Relaxed surfaces of Ta2IrAl3 (P63/mmc)

Miller indices refer to the conventional cell with roughly a = 5.1 Å, c = 8.0 Å. A slab's termination, or an adsorbate's site, needn't be the most stable one. Unless it was free, the lattice is the bulk crystal's, which may come from another functional.

A (10-10) slab (18 Al, 6 Ir and 12 Ta atoms), relaxed in r2SCAN:
36
Lattice="5.1286 0 0 0 8.0338 0 0 0 26.7963" pbc="T T F"
Al 2.564 6.025 7.341
Ta 0 4.589 7.828
Ta 0 7.462 7.828
Al 1.218 2.008 8.104
Al 3.91 2.008 8.104
Ir 2.564 0.022 8.806
Ir 2.564 3.995 8.806
Al 1.292 6.025 9.772
Al 3.837 6.025 9.772
Al 2.564 2.008 10.401
Ta 0 0.518 10.472
Ta 0 3.499 10.472
Ta 2.564 4.581 11.896
Al 0 6.025 11.921
Ta 2.564 7.47 11.896
Al 1.311 2.008 12.625
Al 3.818 2.008 12.625
Ir 0 0 13.398
Ir 0 4.017 13.398
Al 1.311 6.025 14.172
Al 3.818 6.025 14.172
Ta 2.564 0.564 14.9
Al 0 2.008 14.876
Ta 2.564 3.453 14.9
Ta 0 4.534 16.324
Ta 0 7.516 16.324
Al 2.564 6.025 16.396
Al 1.292 2.008 17.024
Al 3.837 2.008 17.024
Ir 2.564 4.039 17.99
Ir 2.564 8.011 17.99
Al 1.218 6.025 18.692
Al 3.91 6.025 18.692
Ta 0 0.572 18.968
Ta 0 3.445 18.968
Al 2.564 2.008 19.456

A (11-20) slab (24 Al, 8 Ir and 16 Ta atoms), relaxed in r2SCAN:
48
Lattice="8.0338 0 0 0 8.883 0 0 0 25.2025" pbc="T T F"
Al 6.025 0.961 7.523
Al 2.008 7.922 7.523
Al 2.008 1.527 8.638
Al 6.025 7.356 8.638
Ir 0 0 8.664
Ir 4.017 0 8.664
Ta 4.609 2.745 9.033
Ta 7.442 2.745 9.033
Ta 0.592 6.138 9.033
Ta 3.425 6.138 9.033
Al 2.008 3.797 9.735
Al 6.025 5.086 9.735
Al 6.025 0.637 10.142
Al 2.008 8.246 10.142
Ir 0 4.441 11.223
Ir 4.017 4.441 11.223
Ta 0.534 1.468 11.335
Ta 3.483 1.468 11.335
Ta 4.551 7.415 11.335
Ta 7.5 7.415 11.335
Al 6.025 2.911 11.389
Al 2.008 5.972 11.389
Al 2.008 3.673 12.507
Al 6.025 5.21 12.507
Al 6.025 0.768 12.695
Al 2.008 8.115 12.695
Al 2.008 1.531 13.814
Al 6.025 7.352 13.814
Ta 4.551 2.973 13.868
Ta 7.5 2.973 13.868
Ta 0.534 5.91 13.868
Ta 3.483 5.91 13.868
Ir 0 0 13.979
Ir 4.017 0 13.979
Al 2.008 3.804 15.061
Al 6.025 5.079 15.061
Al 6.025 0.644 15.467
Al 2.008 8.239 15.467
Ta 0.592 1.697 16.169
Ta 3.425 1.697 16.169
Ta 4.609 7.186 16.169
Ta 7.442 7.186 16.169
Ir 0 4.441 16.538
Ir 4.017 4.441 16.538
Al 6.025 2.915 16.565
Al 2.008 5.968 16.565
Al 2.008 3.481 17.679
Al 6.025 5.402 17.679

A (21-30) slab (42 Al, 14 Ir and 28 Ta atoms), relaxed in r2SCAN:
84
Lattice="8.0338 0 0 0 13.569 0 0 0 27.8196" pbc="T T F"
Al 6.025 10.513 7.488
Al 2.008 8.555 7.81
Al 2.008 11.229 8.388
Ta 4.584 12.552 8.669
Ta 7.466 12.552 8.669
Ir -0.001 9.728 8.761
Ir 4.017 9.728 8.761
Al 6.025 1.48 9.013
Al 6.025 8.206 9.012
Al 2.008 13.507 9.354
Ta 0.583 7.087 9.627
Ta 3.434 7.087 9.627
Al 6.025 10.611 10.082
Al 2.008 2.501 10.28
Ta 4.614 3.679 10.301
Ta 7.437 3.679 10.301
Al 2.008 9.365 10.299
Ir 0.025 1.008 10.456
Ir 3.991 1.008 10.456
Al 6.025 6.159 10.53
Al 2.008 4.939 10.757
Al 6.025 13.068 10.939
Ta 0.518 11.628 11.152
Ta 3.498 11.628 11.152
Ta 4.547 8.732 11.658
Ta 7.504 8.732 11.658
Al 6.025 1.89 11.799
Al 2.008 0.495 11.975
Al 2.008 7.339 11.981
Ir 4.022 5.802 12.114
Ir 8.028 5.802 12.114
Al 6.025 11.146 12.514
Al 6.025 4.334 12.586
Ta 0.526 2.892 12.839
Ta 3.491 2.892 12.839
Al 2.008 9.7 12.779
Al 6.025 6.816 13.271
Ta 4.587 0.021 13.362
Ta 7.464 0.021 13.362
Al 2.008 5.289 13.522
Al 2.008 12.161 13.632
Ir 0 10.661 13.91
Ir 4.017 10.661 13.91
Al 6.025 9.162 14.188
Al 6.025 2.465 14.298
Al 2.008 0.938 14.549
Ta 0.57 7.732 14.458
Ta 3.447 7.732 14.458
Ta 4.543 4.862 14.981
Ta 7.508 4.862 14.981
Al 6.025 11.623 15.041
Al 2.008 3.419 15.234
Al 2.008 10.177 15.306
Ir 0.005 1.951 15.705
Ir 4.011 1.951 15.705
Al 6.025 0.415 15.839
Al 6.025 7.259 15.845
Al 2.008 5.863 16.02
Ta 0.53 12.591 16.162
Ta 3.487 12.591 16.162
Ta 4.535 9.695 16.667
Ta 7.515 9.695 16.667
Al 2.008 8.254 16.881
Al 6.025 2.815 17.063
Al 2.008 1.595 17.29
Ir 4.042 6.746 17.364
Ir 8.008 6.746 17.364
Ta 0.597 4.075 17.518
Ta 3.42 4.075 17.518
Al 6.025 5.252 17.54
Al 6.025 11.958 17.521
Al 2.008 10.712 17.738
Ta 4.6 0.667 18.193
Ta 7.451 0.667 18.193
Al 6.025 7.815 18.466
Al 2.008 6.274 18.807
Al 2.008 13.117 18.807
Ir 0.001 11.595 19.058
Ir 4.016 11.595 19.058
Ta 0.567 8.771 19.15
Ta 3.45 8.771 19.15
Al 6.025 10.094 19.432
Al 6.025 12.768 20.01
Al 2.008 10.81 20.332

A (20-21) slab (30 Al, 10 Ir and 20 Ta atoms), relaxed in r2SCAN with the first 20 atoms held:
60
Lattice="5.1286 0 0 2.5643 16.6702 0 0 0 25.0931" pbc="T T F"
Ta 5.129 6.403 10.712
Ir 2.564 2.688 11.222
Ta 2.564 15.644 11.731
Al 2.564 0.351 12.139
Al 3.869 8.697 12.101
Al 6.388 8.697 12.101
Ta 5.129 11.378 12.088
Ir 2.564 6.56 12.292
Al 2.564 12.769 12.445
Ta 5.129 1.742 12.496
Al 1.26 4.423 12.483
Al 3.869 4.423 12.483
Ta 5.129 14.146 12.853
Ir 2.564 10.432 13.362
Ta 5.129 6.717 13.871
Ta 2.564 2.451 14.228
Al 3.869 16.44 14.241
Al 6.388 16.44 14.241
Al 2.564 8.094 14.279
Ir 2.564 14.303 14.432
Al 5.129 1.496 7.718
Ta 2.564 0.067 7.771
Al 3.814 9.749 7.761
Al 6.443 9.749 7.761
Al 5.129 14.011 7.885
Al 1.285 5.47 8.065
Al 3.843 5.47 8.065
Ta 2.564 12.361 8.075
Ir 5.129 7.595 8.403
Ta 2.564 2.89 8.464
Ta 2.564 15.347 8.653
Ir 5.129 11.669 8.866
Ta 2.564 7.859 9.541
Ta 5.129 3.594 9.908
Al 1.225 0.958 9.983
Al 3.904 0.958 9.983
Al 5.129 9.469 10.021
Ir 5.129 15.485 10.157
Al 2.564 5.038 10.277
Al 3.844 13.349 10.316
Al 6.413 13.349 10.316
Ta 2.564 10.683 10.4
Al 5.129 3.654 14.555
Ta 5.129 9.517 14.558
Al 3.897 12.167 14.624
Al 6.36 12.167 14.624
Ta 2.564 5.281 15.062
Ir 5.129 1.456 15.686
Ta 5.129 14.499 15.93
Ir 5.129 5.434 16.218
Ta 2.564 10.304 16.319
Ta 2.564 0.772 16.5
Al 1.298 7.497 16.585
Al 3.831 7.497 16.585
Al 2.564 15.831 16.687
Al 1.319 3.335 16.843
Al 3.81 3.335 16.843
Ta 2.564 13.135 16.807
Ir 5.129 9.571 16.993
Al 5.129 12.021 17.105
